Relaxed surfaces of RbBiSn (Pnma)

Miller indices refer to the conventional cell with roughly a = 10.2 Å, b = 8.0 Å, c = 12.9 Å. A slab's termination, or an adsorbate's site, needn't be the most stable one. Unless it was free, the lattice is the bulk crystal's, which may come from another functional.

A (001) slab (8 Bi, 8 Rb and 8 Sn atoms), relaxed in r2SCAN:
24
Lattice="7.9227 0 0 0 10.2771 0 0 0 27.0452" pbc="T T F"
Rb 5.942 9.828 8.089
Sn 0.524 6.974 8.215
Sn 3.437 6.974 8.215
Bi 1.981 9.521 8.791
Rb 1.981 3.591 9.398
Bi 5.942 3.036 9.793
Bi 1.981 7.315 10.834
Rb 5.942 6.787 11.274
Bi 5.942 0.732 11.856
Sn 4.481 3.285 12.385
Sn 7.403 3.285 12.385
Rb 1.981 0.332 12.714
Rb 1.981 5.47 14.331
Sn 4.481 8.424 14.661
Sn 7.403 8.424 14.661
Bi 5.942 5.871 15.189
Rb 5.942 1.648 15.771
Bi 1.981 2.176 16.211
Bi 5.942 8.175 17.252
Rb 1.981 8.73 17.647
Bi 1.981 4.382 18.254
Sn 0.524 1.836 18.83
Sn 3.437 1.836 18.83
Rb 5.942 4.69 18.957

A (102) slab (16 Bi, 16 Rb and 16 Sn atoms), relaxed in r2SCAN:
48
Lattice="7.9227 0 0 0 24.2142 0 0 0 26.892" pbc="T T F"
Rb 1.981 4.956 8.178
Bi 1.981 8.689 8.85
Bi 5.942 21.701 9.06
Rb 1.981 22.548 9.128
Rb 1.981 12.467 9.165
Bi 5.942 18.691 9.567
Sn 0.503 1.883 9.858
Sn 3.458 1.883 9.858
Bi 5.942 12.523 9.89
Rb 1.981 17.871 10.243
Sn 4.496 15.023 10.645
Sn 7.388 15.023 10.645
Sn 0.492 7.172 10.925
Sn 3.47 7.172 10.925
Rb 5.942 4.371 11.434
Sn 4.486 20.568 11.412
Sn 7.398 20.568 11.412
Bi 1.981 3.698 11.757
Bi 1.981 9.599 11.808
Bi 1.981 0.615 12.111
Rb 5.942 24.171 12.256
Rb 5.942 9.555 12.576
Bi 5.942 13.458 12.752
Rb 5.942 17.447 13.404
Rb 1.981 13.534 13.488
Bi 1.981 17.524 14.14
Rb 1.981 21.426 14.316
Rb 1.981 6.81 14.636
Bi 5.942 6.151 14.781
Bi 5.942 3.069 15.135
Bi 5.942 21.382 15.084
Rb 1.981 2.396 15.458
Sn 0.524 10.413 15.48
Sn 3.437 10.413 15.48
Sn 4.453 23.81 15.967
Sn 7.431 23.81 15.967
Sn 0.535 15.958 16.247
Sn 3.427 15.958 16.247
Rb 5.942 13.11 16.649
Sn 4.465 4.884 17.034
Sn 7.419 4.884 17.034
Bi 1.981 18.458 17.002
Bi 1.981 12.29 17.325
Rb 5.942 18.514 17.727
Rb 5.942 8.433 17.764
Bi 1.981 9.28 17.832
Bi 5.942 22.292 18.042
Rb 5.942 1.81 18.714

A (210) slab (24 Bi, 24 Rb and 24 Sn atoms), relaxed in r2SCAN:
72
Lattice="12.8006 0 0 0 18.8864 0 0 0 29.4323" pbc="T T F"
Sn 3.983 7.858 7.939
Sn 2.418 17.301 7.939
Bi 6.639 8.861 8.714
Bi 12.562 18.304 8.714
Rb 4.237 4.239 9.06
Rb 2.163 13.682 9.06
Sn 2.23 0.903 9.44
Sn 4.171 10.346 9.44
Bi 7.97 3.445 10.015
Bi 11.231 12.888 10.015
Rb 0.929 8.365 10.164
Rb 5.471 17.808 10.164
Rb 11.907 2.692 10.841
Rb 7.294 12.135 10.841
Bi 4.743 7.764 10.869
Bi 1.657 17.207 10.869
Sn 8.537 0.891 11.415
Sn 10.664 10.334 11.415
Rb 8.536 7.147 11.69
Rb 10.665 16.591 11.69
Bi 5.999 2.344 12.021
Bi 0.401 11.787 12.021
Sn 2.034 5.08 12.133
Sn 4.366 14.523 12.133
Sn 8.614 3.41 12.945
Sn 10.587 12.853 12.945
Bi 12.165 6.052 13.09
Bi 7.036 15.495 13.09
Rb 2.447 1.245 13.315
Rb 3.953 10.688 13.315
Sn 1.906 7.432 13.862
Sn 4.495 16.875 13.862
Rb 5.295 5.46 14.348
Rb 1.106 14.903 14.348
Bi 11.444 0.862 14.406
Bi 7.757 10.306 14.406
Bi 1.357 4.73 15.026
Bi 5.044 14.173 15.026
Rb 7.506 0.132 15.084
Rb 11.695 9.575 15.084
Sn 8.306 7.604 15.57
Sn 10.895 17.047 15.57
Rb 10.354 4.347 16.117
Rb 8.847 13.791 16.117
Bi 5.765 8.984 16.342
Bi 0.635 18.427 16.342
Sn 4.186 2.182 16.487
Sn 2.214 11.626 16.487
Sn 10.767 0.513 17.3
Sn 8.434 9.956 17.3
Bi 6.802 3.249 17.412
Bi 12.399 12.692 17.412
Rb 2.135 7.888 17.742
Rb 4.265 17.331 17.742
Sn 4.264 4.702 18.017
Sn 2.136 14.145 18.017
Rb 0.894 2.9 18.591
Bi 11.143 7.272 18.563
Rb 5.507 12.343 18.591
Bi 8.057 16.715 18.563
Rb 7.33 6.671 19.268
Rb 11.871 16.114 19.268
Bi 4.831 2.147 19.418
Bi 1.569 11.59 19.418
Sn 10.571 4.689 19.993
Sn 8.63 14.132 19.993
Rb 8.563 1.353 20.373
Rb 10.637 10.796 20.373
Bi 0.239 6.175 20.718
Bi 6.162 15.618 20.718
Sn 10.383 7.178 21.494
Sn 8.818 16.621 21.494

A (100) slab (8 Bi, 8 Rb and 8 Sn atoms), relaxed in r2SCAN:
24
Lattice="7.9227 0 0 0 12.8006 0 0 0 25.5965" pbc="T T F"
Rb 1.981 2.486 8.136
Bi 5.942 1.771 8.285
Sn 0.519 8.575 9.464
Sn 3.442 8.575 9.464
Bi 1.981 5.972 9.629
Rb 5.942 5.578 9.74
Bi 5.942 12.275 10.201
Sn 4.497 2.017 10.908
Sn 7.387 2.017 10.908
Rb 1.981 11.739 11.206
Bi 1.981 7.858 12.012
Rb 5.942 8.784 12.531
Rb 1.981 4.017 13.065
Bi 5.942 4.942 13.584
Rb 5.942 1.061 14.391
Sn 0.535 10.783 14.689
Sn 3.426 10.783 14.689
Bi 1.981 0.525 15.395
Rb 1.981 7.223 15.857
Bi 5.942 6.828 15.968
Sn 4.48 4.226 16.132
Sn 7.404 4.226 16.132
Bi 1.981 11.029 17.311
Rb 5.942 10.314 17.461
